Relaxed structures: P63/mmc WSe2(0001) on I4/mcm TlInSe2(110)

4 cells of WSe2(0001) on 1 of TlInSe2(110), with [2-1-10] along [1-1-1]; the film is strained by +4.0% and −0.1% in the plane and −0.5% along its normal. The learned potential PET-MAD placed the film on the substrate, for up to three pairs of terminations. DFT then relaxed up to 6 Å on each side of the interface, with the rest of the substrate held and the rest of the film rigid, and the same atoms of each slab alone.

The interface (8 In, 48 Se, 8 Tl and 16 W atoms), relaxed in r2SCAN+rVV10:
80
Lattice="6.6595 0 0 -3.1199 5.8835 0 0 0 61.44" pbc="T T F"
Tl 2.641 4.356 6.66
Se 4.222 1.463 7.171
In 3.251 0.064 9.141
In -1.492 2.87 9.145
Se 1.039 3.466 9.183
Se -2.399 5.348 9.167
Se 4.211 1.464 11.141
Tl 0.885 1.471 12.037
Tl 2.655 4.413 12.037
Se -0.675 4.413 12.908
In 3.33 0 14.89
Se 5.913 0.449 14.89
Se 2.517 2.492 14.89
In -1.56 2.942 14.89
Se -0.675 4.413 16.871
Tl 0.885 1.471 17.743
Tl 2.655 4.413 17.743
Se 4.215 1.471 18.615
In 3.33 0 20.596
In -1.56 2.942 20.596
Se 1.023 3.391 20.596
Se -2.373 5.434 20.596
Se 4.215 1.471 22.578
Tl 0.885 1.471 23.449
Tl 2.655 4.413 23.449
Se -0.684 4.417 24.352
Se 5.909 0.524 26.327
Se 2.481 2.432 26.333
In 5.021 3.01 26.348
In 0.249 5.829 26.355
Se -0.706 4.421 28.335
Tl 0.847 1.497 28.788
Se -0.987 2.605 31.794
Se 2.352 2.613 31.797
Se -2.547 5.542 31.799
Se 0.786 5.551 31.792
W 0.659 1.618 33.437
W 3.989 1.617 33.444
W -0.899 4.56 33.438
W 2.424 4.564 33.445
Se -0.982 2.607 35.082
Se 2.343 2.607 35.083
Se -2.543 5.55 35.082
Se 0.782 5.55 35.086
Se 2.192 0.693 38.386
Se 5.521 0.693 38.386
Se 0.632 3.635 38.386
Se 3.961 3.635 38.386
W 0.549 1.681 40.031
W 3.879 1.681 40.031
W -1.011 4.623 40.031
W 2.319 4.623 40.031
Se 2.191 0.693 41.676
Se 5.521 0.693 41.676
Se 0.631 3.635 41.676
Se 3.961 3.635 41.676
Se 0.55 1.681 44.895
Se 3.88 1.681 44.895
Se -1.01 4.622 44.895
Se 2.32 4.622 44.895
W 2.193 0.692 46.54
W 5.522 0.692 46.54
W 0.633 3.634 46.54
W 3.962 3.634 46.54
Se 0.55 1.68 48.185
Se 3.88 1.68 48.185
Se -1.01 4.622 48.185
Se 2.32 4.622 48.185
Se 2.22 0.679 51.519
Se 5.55 0.679 51.519
Se 0.66 3.621 51.519
Se 3.99 3.621 51.519
W 0.577 1.668 53.157
W 3.906 1.668 53.157
W -0.984 4.61 53.157
W 2.346 4.61 53.157
Se 2.221 0.68 54.798
Se 5.551 0.68 54.798
Se 0.661 3.622 54.798
Se 3.99 3.622 54.798

The strained slab of P63/mmc WSe2(0001) alone (32 Se and 16 W atoms), relaxed in r2SCAN+rVV10:
48
Lattice="6.6595 0 0 -3.1199 5.8835 0 0 0 36" pbc="T T F"
Se -1.001 2.615 6.519
Se 2.329 2.616 6.519
Se -2.561 5.557 6.519
Se 0.769 5.557 6.519
W 0.643 1.627 8.161
W 3.972 1.627 8.161
W -0.917 4.569 8.161
W 2.412 4.569 8.161
Se -1 2.615 9.802
Se 2.33 2.615 9.802
Se -2.56 5.557 9.802
Se 0.77 5.557 9.802
Se 2.243 0.665 13.037
Se 5.572 0.665 13.037
Se 0.683 3.607 13.037
Se 4.012 3.607 13.037
W 0.6 1.654 14.681
W 3.93 1.654 14.681
W -0.96 4.595 14.681
W 2.37 4.595 14.681
Se 2.242 0.665 16.326
Se 5.572 0.665 16.326
Se 0.682 3.607 16.326
Se 4.012 3.607 16.326
Se 0.601 1.653 19.546
Se 3.931 1.653 19.546
Se -0.959 4.595 19.546
Se 2.371 4.595 19.546
W 2.244 0.664 21.191
W 5.573 0.664 21.191
W 0.684 3.606 21.191
W 4.013 3.606 21.191
Se 0.601 1.652 22.836
Se 3.931 1.652 22.836
Se -0.959 4.594 22.836
Se 2.371 4.594 22.836
Se 2.271 0.651 26.169
Se 5.601 0.651 26.169
Se 0.711 3.593 26.169
Se 4.041 3.593 26.169
W 0.627 1.641 27.807
W 3.957 1.641 27.807
W -0.932 4.582 27.807
W 2.397 4.582 27.807
Se 2.272 0.652 29.449
Se 5.601 0.652 29.449
Se 0.712 3.594 29.449
Se 4.041 3.594 29.449
